Relaxed structures: P43212 SiO2(100) on F-43m InP(111)A

2 cells of SiO2(100) on 8 of InP(111)A, with [001] along [10-1]; the film is strained by −3.1% and −4.1% in the plane and +1.5% along its normal. The learned potential PET-MAD placed the film on the substrate, for up to three pairs of terminations. DFT then relaxed up to 6 Å on each side of the interface, with the rest of the substrate held and the rest of the film rigid, and the same atoms of each slab alone.

The interface (56 In, 120 O, 56 P and 60 Si atoms), relaxed in r2SCAN+rVV10:
292
Lattice="8.3241 0 0 0 14.4177 0 0 0 56" pbc="T T F"
P 4.209 2.432 7.079
P 8.28 2.431 7.076
P 6.242 5.951 7.076
P 0.047 9.64 7.079
P 4.118 9.639 7.076
P 2.08 13.16 7.076
In 0.385 0.223 8.177
In 3.786 0.215 8.17
In 2.081 3.165 8.176
In 6.245 3.604 8.152
In 4.547 7.432 8.177
In 7.949 7.424 8.17
In 6.243 10.374 8.176
In 2.083 10.813 8.152
P 2.083 3.626 10.687
P 6.245 3.603 10.713
P 0.02 7.197 10.685
P 4.144 7.197 10.687
P 2.083 10.812 10.713
P 6.245 10.835 10.687
P 4.182 14.406 10.685
P 8.306 14.406 10.687
In 6.243 1.217 11.537
In 4.178 4.798 11.537
In 8.311 4.798 11.536
In 2.081 8.426 11.537
In 0.016 12.007 11.537
In 4.149 12.007 11.536
In 2.082 1.201 11.552
In 6.244 8.41 11.552
P 2.081 1.202 14.093
P 6.243 1.202 14.093
P 0 4.806 14.093
P 4.162 4.806 14.093
P 2.081 8.41 14.093
P 6.243 8.41 14.093
P 0 12.015 14.093
P 4.162 12.015 14.093
In 0 2.403 14.942
In 4.162 2.403 14.942
In 2.081 6.007 14.942
In 6.243 6.007 14.942
In 0 9.612 14.942
In 4.162 9.612 14.942
In 2.081 13.216 14.942
In 6.243 13.216 14.942
P 0 2.403 17.491
P 4.162 2.403 17.491
P 2.081 6.007 17.491
P 6.243 6.007 17.491
P 0 9.612 17.491
P 4.162 9.612 17.491
P 2.081 13.216 17.491
P 6.243 13.216 17.491
In 0 0 18.341
In 4.162 0 18.341
In 2.081 3.604 18.341
In 6.243 3.604 18.341
In 0 7.209 18.341
In 4.162 7.209 18.341
In 2.081 10.813 18.341
In 6.243 10.813 18.341
P 0 0 20.889
P 4.162 0 20.889
P 2.081 3.604 20.889
P 6.243 3.604 20.889
P 0 7.209 20.889
P 4.162 7.209 20.889
P 2.081 10.813 20.889
P 6.243 10.813 20.889
In 2.081 1.202 21.739
In 6.243 1.202 21.739
In 0 4.806 21.739
In 4.162 4.806 21.739
In 2.081 8.41 21.739
In 6.243 8.41 21.739
In 0 12.015 21.739
In 4.162 12.015 21.739
P 2.081 1.202 24.288
P 6.243 1.202 24.288
P 0 4.806 24.288
P 4.162 4.806 24.288
P 2.081 8.41 24.288
P 6.243 8.41 24.288
P 0 12.015 24.288
P 4.162 12.015 24.288
In 2.079 6.009 25.011
In 4.163 2.407 25.088
In 4.147 9.607 25.105
In 2.067 13.234 25.139
In 0.003 2.392 25.159
In 6.243 6.005 25.157
In 6.29 13.227 25.174
In 0.01 9.575 25.274
P 1.736 6.062 27.469
P 4.235 2.417 27.639
P 3.951 9.658 27.599
P 6.128 6.072 27.677
P 1.91 13.332 27.703
P 8.315 2.401 27.758
In 2.113 3.698 27.933
P 8.315 9.54 27.867
P 6.193 13.086 27.862
In 4.088 14.38 28.211
In 3.906 7.223 28.253
In 6.1 10.616 28.538
In 6.287 3.725 28.606
In 1.987 10.968 28.668
In 8.085 7.196 29.108
In 0.727 0.542 29.374
P 7.296 13.24 29.792
P 2.254 7.13 30.23
O 2.335 11.582 30.616
O 5.336 1.244 30.752
O 2.002 1.118 30.92
Si 5.645 2.85 30.907
O 2.561 5.654 30.864
O 5.39 8.482 30.908
Si 5.827 10.066 30.978
O 4.335 13.306 30.962
Si 6.29 7.139 31.107
Si 5.73 14.131 31.128
O 4.193 3.54 31.27
O 5.178 5.94 31.322
O 2.372 8.211 31.394
Si 3.53 11.978 31.581
Si 3.863 5.068 31.69
O 4.638 10.812 31.766
O 7.181 10.193 31.867
O 6.707 3.041 32.117
Si 1.691 1.357 32.481
O 7.049 7.353 32.522
O 6.36 14.029 32.608
O 0.983 2.814 32.693
Si 1.957 8.521 32.941
O 0.594 0.269 32.981
O 1.149 9.895 33.036
Si 7.9 3.439 33.142
O 8.108 5.034 33.149
O 3.102 12.282 33.121
O 3.377 5.095 33.212
Si 8.043 10.633 33.151
O 8.22 12.228 33.187
Si 7.726 13.734 33.447
O 2.965 1.311 33.519
O 1.149 7.252 33.531
Si 7.998 6.58 33.552
O 3.352 8.662 33.708
O 7.445 2.901 34.604
O 7.385 10.171 34.551
Si 3.746 12.313 34.607
Si 3.874 5.109 34.745
O 5.248 4.291 34.837
O 5.092 11.429 34.777
Si 3.719 0.933 34.916
O 4.18 13.822 34.904
O 7.337 6.806 34.988
O 7.346 14.03 34.977
O 5.088 1.758 35.124
O 4.288 6.591 35.12
Si 3.919 8.13 35.117
Si 6.044 3.017 35.408
O 5.29 8.871 35.383
Si 6.033 10.281 35.413
O 2.698 4.592 35.714
O 2.656 11.837 35.695
O 2.806 1.134 36.239
O 2.806 8.343 36.239
Si 7.778 6.669 36.513
Si 7.778 13.877 36.513
O 0.298 5.327 36.661
O 0.298 12.535 36.661
O 0.327 0.696 37.034
O 6.391 3.247 36.967
Si 1.656 4.555 36.962
O 0.327 7.905 37.034
O 6.391 10.456 36.967
Si 1.656 11.764 36.962
O 1.257 3.035 37.177
O 1.257 10.243 37.177
Si 1.68 1.506 37.31
Si 1.68 8.714 37.31
O 6.464 6.551 37.429
O 6.464 13.76 37.429
O 2.296 5.151 38.316
O 2.296 12.36 38.316
Si 5.838 2.97 38.453
Si 5.838 10.179 38.453
O 5.454 1.437 38.638
O 5.454 8.646 38.638
O 4.462 3.754 38.71
O 4.462 10.963 38.71
O 2.24 1.201 38.786
Si 5.823 7.109 38.796
O 2.24 8.41 38.786
Si 5.823 14.318 38.796
O 4.455 6.348 39.073
O 4.455 13.557 39.073
Si 3.609 5.005 39.233
Si 3.609 12.214 39.233
O 6.953 3.413 39.514
O 6.953 10.621 39.514
O 6.803 6.949 40.056
O 6.803 14.158 40.056
Si 1.832 1.4 40.326
Si 1.832 8.609 40.326
O 0.976 2.736 40.466
O 0.976 9.945 40.466
O 0.964 0.161 40.847
Si 7.948 3.515 40.772
O 3.212 4.823 40.779
O 0.964 7.37 40.847
Si 7.948 10.724 40.772
O 3.212 12.032 40.779
O 0.029 5.035 40.979
O 0.029 12.244 40.979
Si 7.932 6.564 41.121
Si 7.932 13.773 41.121
O 3.144 1.525 41.243
O 3.144 8.734 41.243
O 7.311 2.932 42.132
O 7.311 10.14 42.132
Si 3.762 5.098 42.266
Si 3.762 12.307 42.266
O 5.133 4.308 42.526
O 4.148 6.63 42.452
O 5.133 11.517 42.526
O 4.148 13.839 42.452
Si 3.787 0.961 42.608
O 7.375 6.868 42.599
Si 3.787 8.17 42.608
O 7.375 14.077 42.599
O 5.162 1.713 42.882
O 5.162 8.922 42.882
Si 5.996 3.063 43.047
Si 5.996 10.272 43.047
O 2.64 4.661 43.322
O 2.64 11.87 43.322
O 2.777 1.256 43.854
O 2.777 8.465 43.854
Si 7.782 6.869 44.179
Si 7.782 14.077 44.179
O 0.256 1.027 44.541
O 0.432 5.602 44.512
O 0.256 8.236 44.541
O 0.432 12.811 44.512
O 6.4 3.316 44.596
Si 1.811 4.786 44.646
O 6.4 10.525 44.596
Si 1.811 11.995 44.646
Si 1.696 1.649 44.987
Si 1.696 8.858 44.987
O 1.512 3.27 45.137
O 1.512 10.479 45.137
O 6.49 6.753 45.185
O 6.49 13.962 45.185
O 2.919 5.618 45.479
O 2.919 12.827 45.479
Si 6.24 3.23 46.208
Si 6.24 10.439 46.208
O 2.1 1.095 46.44
O 2.1 8.304 46.44
Si 5.954 0.082 46.641
O 5.946 1.685 46.612
O 4.872 4.029 46.643
Si 5.954 7.29 46.641
O 5.946 8.894 46.612
O 4.872 11.238 46.643
Si 3.699 5.148 46.805
Si 3.699 12.357 46.805
O 7.663 3.813 46.858
O 7.663 11.022 46.858
O 4.631 6.485 47.149
O 4.631 13.693 47.149
O 2.271 4.59 47.564
O 2.271 11.799 47.564
O 7.183 6.974 47.738
O 7.183 14.183 47.738
Si 0.733 3.904 47.803
Si 0.733 11.113 47.803
Si 2.247 1.421 48.064
Si 2.247 8.63 48.064
O 0.977 2.452 48.369
O 0.977 9.661 48.369
Si 0.142 6.484 48.471
Si 0.142 13.693 48.471
O 1.458 0.049 48.74
O 3.625 1.706 48.655
O 1.458 7.257 48.74
O 3.625 8.915 48.655
O 0.145 4.981 48.941
O 0.145 12.19 48.941

The strained slab of P43212 SiO2(100) alone (120 O and 60 Si atoms), relaxed in r2SCAN+rVV10:
180
Lattice="8.3241 0 0 0 14.4177 0 0 0 32" pbc="T T F"
O 5.635 8.507 6.735
O 5.285 1.393 6.99
O 4.076 3.741 7.202
O 3.877 10.646 7.228
O 1.875 5.441 7.379
O 1.818 12.47 7.381
Si 5.343 2.895 7.468
O 4.495 13.159 7.508
O 4.492 6.175 7.631
Si 5.085 9.738 7.697
Si 3.228 12.078 7.816
Si 3.268 5.103 7.896
Si 4.686 0.219 8.028
Si 5.384 7.423 7.954
O 6.621 3.419 8.217
O 6.334 10.611 8.222
O 3.14 0.851 8.259
O 0.829 2.692 8.626
O 6.739 6.942 8.685
O 4.685 8.611 8.877
O 0.54 10.153 8.859
Si 1.758 1.385 9.033
O 6.024 0.239 9.064
O 0.547 0.329 9.301
Si 7.909 3.482 9.289
Si 7.477 10.97 9.263
O 7.638 12.535 9.306
O 3.413 4.661 9.494
O 0.815 7.496 9.513
Si 1.32 8.967 9.493
O 3.408 11.824 9.476
O 8.278 5.013 9.579
Si 7.437 14.073 9.711
Si 7.827 6.527 9.76
O 2.657 9.194 10.242
O 2.541 1.937 10.332
O 7.305 2.936 10.716
O 7.215 10.357 10.76
O 3.873 14.034 10.79
Si 3.807 5.183 10.947
O 3.965 6.803 10.858
Si 3.736 12.415 10.909
Si 3.622 1.146 11.231
Si 3.691 8.336 11.226
O 5.27 4.567 11.337
O 7.375 6.855 11.281
O 7.311 14.157 11.324
O 5.007 1.944 11.383
O 5.171 11.846 11.422
O 5.008 9.174 11.523
Si 6.015 3.171 11.707
Si 5.933 10.468 11.756
O 2.65 11.961 12.028
O 2.719 4.755 12.072
O 2.807 1.127 12.567
O 2.807 8.336 12.567
Si 7.778 6.662 12.841
Si 7.778 13.87 12.841
O 0.299 5.319 12.989
O 0.299 12.528 12.989
O 6.392 3.24 13.295
Si 1.657 4.548 13.29
O 6.392 10.449 13.295
Si 1.657 11.757 13.29
O 0.327 0.689 13.362
O 0.327 7.898 13.362
O 1.257 3.027 13.506
O 1.257 10.236 13.506
Si 1.68 1.498 13.638
Si 1.68 8.707 13.638
O 6.465 6.544 13.757
O 6.465 13.753 13.757
O 2.296 5.144 14.644
O 2.296 12.352 14.644
Si 5.838 2.963 14.781
Si 5.838 10.172 14.781
O 5.455 1.43 14.966
O 4.462 3.747 15.038
O 5.455 8.639 14.966
O 4.462 10.956 15.038
O 2.241 1.194 15.114
Si 5.824 7.102 15.124
O 2.241 8.403 15.114
Si 5.824 14.311 15.124
O 4.455 6.341 15.401
O 4.455 13.55 15.401
Si 3.609 4.998 15.561
Si 3.609 12.207 15.561
O 6.953 3.405 15.842
O 6.953 10.614 15.842
O 6.804 6.941 16.385
O 6.804 14.15 16.385
Si 1.833 1.393 16.654
Si 1.833 8.602 16.654
O 0.976 2.729 16.794
O 0.976 9.937 16.794
Si 7.948 3.508 17.1
O 3.212 4.816 17.107
Si 7.948 10.717 17.1
O 3.212 12.025 17.107
O 0.965 0.153 17.175
O 0.965 7.362 17.175
O 0.03 5.028 17.307
O 0.03 12.237 17.307
Si 7.933 6.557 17.45
Si 7.933 13.766 17.45
O 3.144 1.518 17.572
O 3.144 8.726 17.572
O 7.311 2.925 18.46
O 7.311 10.133 18.46
Si 3.763 5.091 18.595
Si 3.763 12.3 18.595
O 4.149 6.623 18.78
O 4.149 13.832 18.78
Si 3.787 0.954 18.936
O 5.134 4.301 18.854
O 7.375 6.861 18.927
Si 3.787 8.163 18.936
O 5.134 11.51 18.854
O 7.375 14.069 18.927
O 5.162 1.706 19.21
O 5.162 8.915 19.21
Si 5.997 3.056 19.376
Si 5.997 10.265 19.376
O 2.641 4.654 19.651
O 2.641 11.863 19.651
O 2.778 1.249 20.182
O 2.778 8.458 20.182
Si 7.782 6.861 20.507
Si 7.782 14.07 20.507
O 0.433 5.595 20.84
O 0.433 12.804 20.84
O 0.257 1.02 20.869
O 6.4 3.309 20.924
O 0.257 8.229 20.869
O 6.4 10.518 20.924
Si 1.812 4.779 20.974
Si 1.812 11.988 20.974
Si 1.696 1.642 21.316
Si 1.696 8.851 21.316
O 1.513 3.263 21.465
O 6.491 6.746 21.514
O 1.513 10.472 21.465
O 6.491 13.955 21.514
O 2.919 5.611 21.808
O 2.919 12.82 21.808
Si 6.241 3.223 22.536
Si 6.241 10.432 22.536
O 2.101 1.088 22.768
O 2.101 8.297 22.768
O 5.946 1.678 22.94
O 5.946 8.887 22.94
Si 5.954 0.074 22.97
O 4.873 4.022 22.971
Si 5.954 7.283 22.97
O 4.873 11.231 22.971
Si 3.7 5.141 23.133
Si 3.7 12.35 23.133
O 7.663 3.806 23.186
O 7.663 11.015 23.186
O 4.632 6.477 23.477
O 4.632 13.686 23.477
O 2.272 4.582 23.892
O 2.272 11.791 23.892
Si 0.733 3.897 24.131
O 7.184 6.967 24.066
Si 0.733 11.106 24.131
O 7.184 14.176 24.066
Si 2.247 1.414 24.392
Si 2.247 8.623 24.392
O 0.978 2.445 24.697
O 0.978 9.653 24.697
Si 0.143 6.477 24.799
Si 0.143 13.686 24.799
O 3.626 1.699 24.983
O 3.626 8.908 24.983
O 1.458 0.041 25.068
O 1.458 7.25 25.068
O 0.146 4.974 25.269
O 0.146 12.183 25.269

The interface (56 In, 120 O, 56 P and 60 Si atoms), relaxed in r2SCAN+rVV10:
292
Lattice="8.3241 0 0 0 14.4177 0 0 0 56" pbc="T T F"
In 2.091 1.187 7.076
In 6.253 8.396 7.076
P 2.079 6.005 8.154
P 6.241 13.214 8.154
P 0.12 2.329 8.363
P 4.055 2.339 8.371
P 6.247 6.134 8.375
P 4.282 9.538 8.363
P 8.217 9.548 8.371
P 2.084 13.343 8.375
In 6.249 3.601 8.887
In 2.087 10.81 8.887
In 2.083 3.769 9.297
In 0.148 7.127 9.302
In 4.015 7.119 9.298
In 6.245 10.978 9.297
In 4.31 14.336 9.302
In 8.177 14.328 9.298
P 6.243 3.603 11.582
P 2.081 10.812 11.582
P 2.084 3.61 11.827
P 0.004 7.207 11.828
P 4.159 7.205 11.826
P 6.246 10.818 11.827
P 4.166 14.416 11.828
P 8.321 14.414 11.826
In 2.081 1.202 12.595
In 6.243 1.202 12.595
In 0 4.806 12.595
In 4.162 4.806 12.595
In 2.081 8.41 12.595
In 6.243 8.41 12.595
In 0 12.015 12.595
In 4.162 12.015 12.595
P 2.081 1.202 15.144
P 6.243 1.202 15.144
P 0 4.806 15.144
P 4.162 4.806 15.144
P 2.081 8.41 15.144
P 6.243 8.41 15.144
P 0 12.015 15.144
P 4.162 12.015 15.144
In 0 2.403 15.994
In 4.162 2.403 15.994
In 2.081 6.007 15.994
In 6.243 6.007 15.994
In 0 9.612 15.994
In 4.162 9.612 15.994
In 2.081 13.216 15.994
In 6.243 13.216 15.994
P 0 2.403 18.543
P 4.162 2.403 18.543
P 2.081 6.007 18.543
P 6.243 6.007 18.543
P 0 9.612 18.543
P 4.162 9.612 18.543
P 2.081 13.216 18.543
P 6.243 13.216 18.543
In 0 0 19.392
In 4.162 0 19.392
In 2.081 3.604 19.392
In 6.243 3.604 19.392
In 0 7.209 19.392
In 4.162 7.209 19.392
In 2.081 10.813 19.392
In 6.243 10.813 19.392
P 0 0 21.941
P 4.162 0 21.941
P 2.081 3.604 21.941
P 6.243 3.604 21.941
P 0 7.209 21.941
P 4.162 7.209 21.941
P 2.081 10.813 21.941
P 6.243 10.813 21.941
In 2.081 1.202 22.79
In 6.243 1.202 22.79
In 0 4.806 22.79
In 4.162 4.806 22.79
In 2.081 8.41 22.79
In 6.243 8.41 22.79
In 0 12.015 22.79
In 4.162 12.015 22.79
P 2.098 1.223 25.295
P 4.221 4.769 25.298
P 2.062 8.417 25.298
P 4.2 12.032 25.337
P 6.295 1.21 25.364
P 8.277 4.77 25.427
P 6.177 8.447 25.374
P 8.323 11.98 25.362
In 2.117 5.975 26.056
In 2.101 13.232 26.124
In 4.182 2.381 26.166
In 8.307 9.562 26.154
In 6.288 13.247 26.212
In 0.056 2.323 26.323
In 6.189 6.076 26.255
In 4.086 9.651 26.279
P 2.91 6.327 28.394
P 1.427 13.413 28.522
P 4.112 2.36 28.7
P 3.891 9.3 28.728
P 5.875 13.175 28.767
P 6.448 6.088 28.9
P 0.183 2.509 28.979
In 3.637 14.305 29.048
In 2.22 4.051 29.138
In 0.597 6.851 29.06
P 0.014 9.516 29.115
In 2.172 11.073 29.187
In 5.838 10.642 29.48
In 6.173 3.582 29.578
O 1.111 5.316 30.617
Si 6.52 13.903 30.781
Si 6.183 6.811 31.034
O 6.992 1.01 31.095
O 1.919 11.813 31.106
O 7.742 12.934 31.093
Si 0.056 1.843 31.197
O 5.073 3.612 31.326
O 6.821 8.27 31.37
Si 8.2 9.121 31.417
O 5.113 10.802 31.378
O 5.128 13.771 31.619
O 4.709 6.776 31.665
O 8.079 3.323 31.776
Si 0.168 4.902 31.832
O 7.087 5.712 31.805
Si 0.535 12.011 31.829
O 8.042 10.593 32.005
O 1.056 1.109 32.238
O 0.936 8.319 32.345
O 2.985 2.678 32.717
Si 4.425 3.447 32.754
O 3.035 9.749 32.796
Si 4.406 10.627 32.773
Si 4.519 13.577 33.134
O 0.895 5.252 33.208
Si 4.329 6.428 33.22
O 3.264 0.135 33.306
Si 2.254 1.385 33.349
O 0.741 12.708 33.26
O 4.083 4.871 33.44
Si 2.155 8.573 33.434
O 4.033 12.083 33.4
O 2.979 7.202 33.556
O 5.346 2.636 33.827
O 5.383 9.889 33.847
O 5.538 6.866 34.189
O 5.714 13.913 34.164
O 7.612 3.784 34.566
O 7.648 11.033 34.648
Si 0.311 5.001 34.679
Si 0.317 12.268 34.732
O 1.77 1.583 34.897
Si 6.393 2.861 35.027
O 1.675 8.869 34.96
Si 6.426 10.088 35.044
O 7.896 6.285 35.293
O 7.018 1.436 35.389
Si 6.534 7.135 35.412
O 7.037 8.652 35.403
Si 6.588 14.317 35.445
O 7.978 13.514 35.499
O 1.586 4.702 35.59
O 1.643 11.925 35.552
O 5.754 3.525 36.35
O 5.754 10.733 36.35
Si 2.205 1.358 36.484
Si 2.205 8.567 36.484
O 3.576 2.148 36.744
O 2.591 7.035 36.67
O 3.576 9.357 36.744
O 2.591 14.243 36.67
Si 2.229 5.495 36.826
O 5.817 6.797 36.817
Si 2.229 12.704 36.826
O 5.817 14.006 36.817
O 3.604 4.743 37.1
O 3.604 11.952 37.1
Si 4.439 3.393 37.266
Si 4.439 10.602 37.266
O 1.083 1.795 37.54
O 1.083 9.004 37.54
O 1.249 5.322 38.084
O 1.249 12.531 38.084
Si 6.22 6.996 38.358
Si 6.22 14.205 38.358
O 7.065 1.13 38.506
O 7.065 8.339 38.506
Si 0.099 1.901 38.807
O 4.834 3.209 38.812
Si 0.099 9.11 38.807
O 4.834 10.418 38.812
O 7.093 5.76 38.879
O 7.093 12.969 38.879
O 8.024 3.421 39.023
O 8.024 10.63 39.023
Si 0.122 4.951 39.155
Si 0.122 12.16 39.155
O 4.907 7.114 39.274
O 4.907 14.322 39.274
O 0.739 1.306 40.161
O 0.739 8.514 40.161
Si 4.281 3.486 40.298
Si 4.281 10.695 40.298
O 3.897 5.019 40.483
O 3.897 12.228 40.483
O 2.905 2.702 40.555
O 0.683 5.255 40.631
Si 4.266 6.556 40.641
O 2.905 9.911 40.555
O 0.683 12.464 40.631
Si 4.266 13.764 40.641
O 2.898 0.108 40.918
O 2.898 7.317 40.918
Si 2.051 1.451 41.078
Si 2.051 8.66 41.078
O 5.396 3.044 41.359
O 5.396 10.253 41.359
O 5.246 6.716 41.901
O 5.246 13.925 41.901
Si 0.275 5.056 42.171
Si 0.275 12.265 42.171
O 7.742 3.72 42.311
O 7.742 10.929 42.311
O 1.654 1.633 42.624
Si 6.391 2.941 42.617
O 1.654 8.842 42.624
Si 6.391 10.15 42.617
O 7.731 6.295 42.692
O 7.731 13.504 42.692
O 6.796 1.421 42.824
O 6.796 8.63 42.824
Si 6.375 7.101 42.966
Si 6.375 14.31 42.966
O 1.587 4.931 43.088
O 1.587 12.14 43.088
O 5.592 3.558 43.9
O 5.592 10.767 43.9
Si 2.013 1.502 44.186
Si 2.013 8.711 44.186
Si 2.059 5.592 44.446
Si 2.059 12.801 44.446
O 5.995 6.789 44.547
O 2.361 7.166 44.488
O 5.995 13.998 44.547
O 2.361 14.375 44.488
O 3.363 2.304 44.565
O 3.363 9.513 44.565
Si 4.346 3.542 44.939
O 3.427 4.881 44.895
Si 4.346 10.751 44.939
O 3.427 12.09 44.895
O 0.776 1.986 45.129
O 0.776 9.195 45.129
O 0.68 5.294 45.216
O 0.68 12.503 45.216
Si 6.174 6.992 46.166
Si 6.174 14.201 46.166
O 6.837 1.291 46.35
O 4.938 3.474 46.423
O 6.837 8.5 46.35
O 4.938 10.683 46.423
Si 8.24 2.076 46.513
Si 8.24 9.285 46.513
Si 0.353 5.16 46.764
O 4.64 6.77 46.785
Si 0.353 12.369 46.764
O 4.64 13.978 46.785
O 7.286 6.024 46.937
O 7.286 13.233 46.937
O 8.282 3.602 47.065
O 8.282 10.811 47.065
O 1.856 5.636 47.373
O 1.856 12.845 47.373
O 0.797 1.216 47.653
Si 3.45 6.075 47.742
O 0.797 8.425 47.653
Si 3.45 13.284 47.742
O 2.965 2.765 47.915
O 2.965 9.974 47.915
Si 4.6 3.365 48.035
Si 4.6 10.574 48.035
Si 2.286 1.395 48.13
Si 2.286 8.604 48.13
O 4.157 4.887 48.513
O 4.157 12.096 48.513
O 3.051 0.159 48.72
O 3.051 7.368 48.72
O 5.517 2.526 48.921
O 5.517 9.735 48.921

The strained slab of P43212 SiO2(100) alone (120 O and 60 Si atoms), relaxed in r2SCAN+rVV10:
180
Lattice="8.3241 0 0 0 14.4177 0 0 0 32" pbc="T T F"
O 1.372 5.954 6.841
O 1.371 13.163 6.841
O 7.232 1.074 7.015
O 7.232 8.283 7.015
O 0.023 3.557 7.21
O 0.023 10.766 7.21
Si 6.459 7.04 7.574
Si 6.458 14.249 7.574
Si 0.444 5.089 7.684
Si 0.444 12.298 7.684
O 7.124 5.667 7.787
O 7.124 12.876 7.787
Si 7.631 2.372 7.98
Si 7.631 9.58 7.98
O 4.983 0.022 8.086
O 4.984 7.23 8.085
O 6.039 2.818 8.359
O 6.039 10.027 8.359
O 4.123 4.841 8.642
O 4.123 12.05 8.642
O 3.139 2.415 8.806
O 3.139 9.624 8.806
O 0.485 1.687 8.955
Si 4.528 3.287 8.954
O 0.485 8.895 8.955
Si 4.528 10.495 8.955
Si 4.082 6.365 9.203
Si 4.082 13.574 9.203
O 0.762 4.969 9.303
O 0.762 12.178 9.303
O 2.683 7.152 9.379
O 2.683 14.362 9.379
Si 2.017 1.449 9.565
Si 2.018 8.658 9.565
O 4.856 3.182 10.504
O 4.856 10.39 10.504
O 4.931 6.44 10.599
O 4.931 13.649 10.599
Si 0.185 4.905 10.787
Si 0.185 12.114 10.787
O 7.607 3.554 10.85
O 7.607 10.764 10.85
O 6.494 1.275 11.226
O 1.831 1.644 11.188
O 7.524 6.144 11.158
O 6.495 8.483 11.226
O 1.831 8.853 11.188
O 7.524 13.353 11.158
Si 6.227 2.855 11.278
Si 6.227 10.064 11.278
Si 6.168 6.935 11.535
Si 6.168 14.144 11.535
O 1.441 4.897 11.815
O 1.441 12.106 11.815
O 5.755 3.522 12.634
O 5.755 10.731 12.634
Si 2.206 1.356 12.769
Si 2.206 8.565 12.769
O 3.577 2.146 13.028
O 2.592 7.032 12.954
O 3.577 9.355 13.028
O 2.592 14.241 12.954
Si 2.231 5.493 13.11
O 5.819 6.795 13.101
Si 2.231 12.702 13.11
O 5.819 14.004 13.101
O 3.606 4.741 13.384
O 3.606 11.95 13.384
Si 4.44 3.391 13.55
Si 4.44 10.6 13.55
O 1.084 1.793 13.825
O 1.084 9.002 13.825
O 1.25 5.32 14.368
O 1.25 12.529 14.368
Si 6.222 6.994 14.642
Si 6.222 14.203 14.642
O 7.067 1.128 14.79
O 7.067 8.337 14.79
Si 0.1 1.899 15.091
O 4.835 3.207 15.096
Si 0.1 9.108 15.091
O 4.835 10.416 15.096
O 7.095 5.758 15.163
O 7.095 12.967 15.163
O 8.025 3.42 15.307
O 8.025 10.628 15.307
Si 0.124 4.949 15.439
Si 0.124 12.158 15.439
O 4.908 7.112 15.558
O 4.908 14.32 15.558
O 0.74 1.304 16.445
O 0.74 8.512 16.445
Si 4.282 3.484 16.582
Si 4.282 10.693 16.582
O 2.906 2.7 16.839
O 3.898 5.017 16.767
O 2.906 9.909 16.839
O 3.898 12.226 16.767
O 0.684 5.253 16.915
Si 4.268 6.554 16.925
O 0.684 12.462 16.915
Si 4.268 13.762 16.925
O 2.899 0.106 17.202
O 2.899 7.315 17.202
Si 2.053 1.449 17.362
Si 2.053 8.658 17.362
O 5.397 3.042 17.643
O 5.397 10.251 17.643
O 5.247 6.714 18.186
O 5.247 13.923 18.186
Si 0.276 5.054 18.455
Si 0.276 12.263 18.455
O 7.744 3.718 18.596
O 7.744 10.927 18.596
O 1.656 1.631 18.908
Si 6.392 2.939 18.901
O 1.656 8.84 18.908
Si 6.392 10.148 18.901
O 7.732 6.293 18.976
O 7.732 13.502 18.976
O 6.797 1.419 19.108
O 6.797 8.627 19.108
Si 6.376 7.099 19.25
Si 6.376 14.308 19.25
O 1.588 4.929 19.373
O 1.588 12.138 19.373
O 5.594 3.556 20.184
O 5.594 10.765 20.184
Si 2.015 1.5 20.471
Si 2.015 8.709 20.471
Si 2.061 5.59 20.73
Si 2.061 12.799 20.73
O 3.365 2.302 20.849
O 5.997 6.787 20.831
O 2.362 7.164 20.772
O 3.365 9.511 20.849
O 5.997 13.996 20.831
O 2.362 14.373 20.772
Si 4.347 3.54 21.223
O 3.428 4.879 21.179
Si 4.347 10.749 21.223
O 3.428 12.088 21.179
O 0.777 1.985 21.413
O 0.777 9.193 21.413
O 0.681 5.292 21.5
O 0.681 12.501 21.5
Si 6.175 6.99 22.45
Si 6.175 14.199 22.45
O 6.838 1.289 22.634
O 6.838 8.498 22.634
O 4.94 3.473 22.707
O 4.94 10.681 22.707
Si 8.241 2.075 22.797
Si 8.241 9.283 22.797
Si 0.354 5.159 23.048
Si 0.354 12.367 23.048
O 4.642 6.768 23.069
O 4.642 13.976 23.069
O 7.288 6.022 23.221
O 7.288 13.231 23.221
O 8.284 3.6 23.349
O 8.284 10.809 23.349
O 1.857 5.634 23.657
O 1.857 12.843 23.657
O 0.799 1.214 23.938
O 0.799 8.422 23.938
Si 3.452 6.073 24.026
Si 3.452 13.282 24.026
O 2.966 2.763 24.199
O 2.966 9.972 24.199
Si 4.601 3.363 24.319
Si 4.601 10.572 24.319
Si 2.287 1.393 24.414
Si 2.287 8.601 24.414
O 4.158 4.885 24.797
O 4.158 12.094 24.797
O 3.052 0.157 25.005
O 3.052 7.366 25.005
O 5.518 2.525 25.205
O 5.518 9.733 25.205
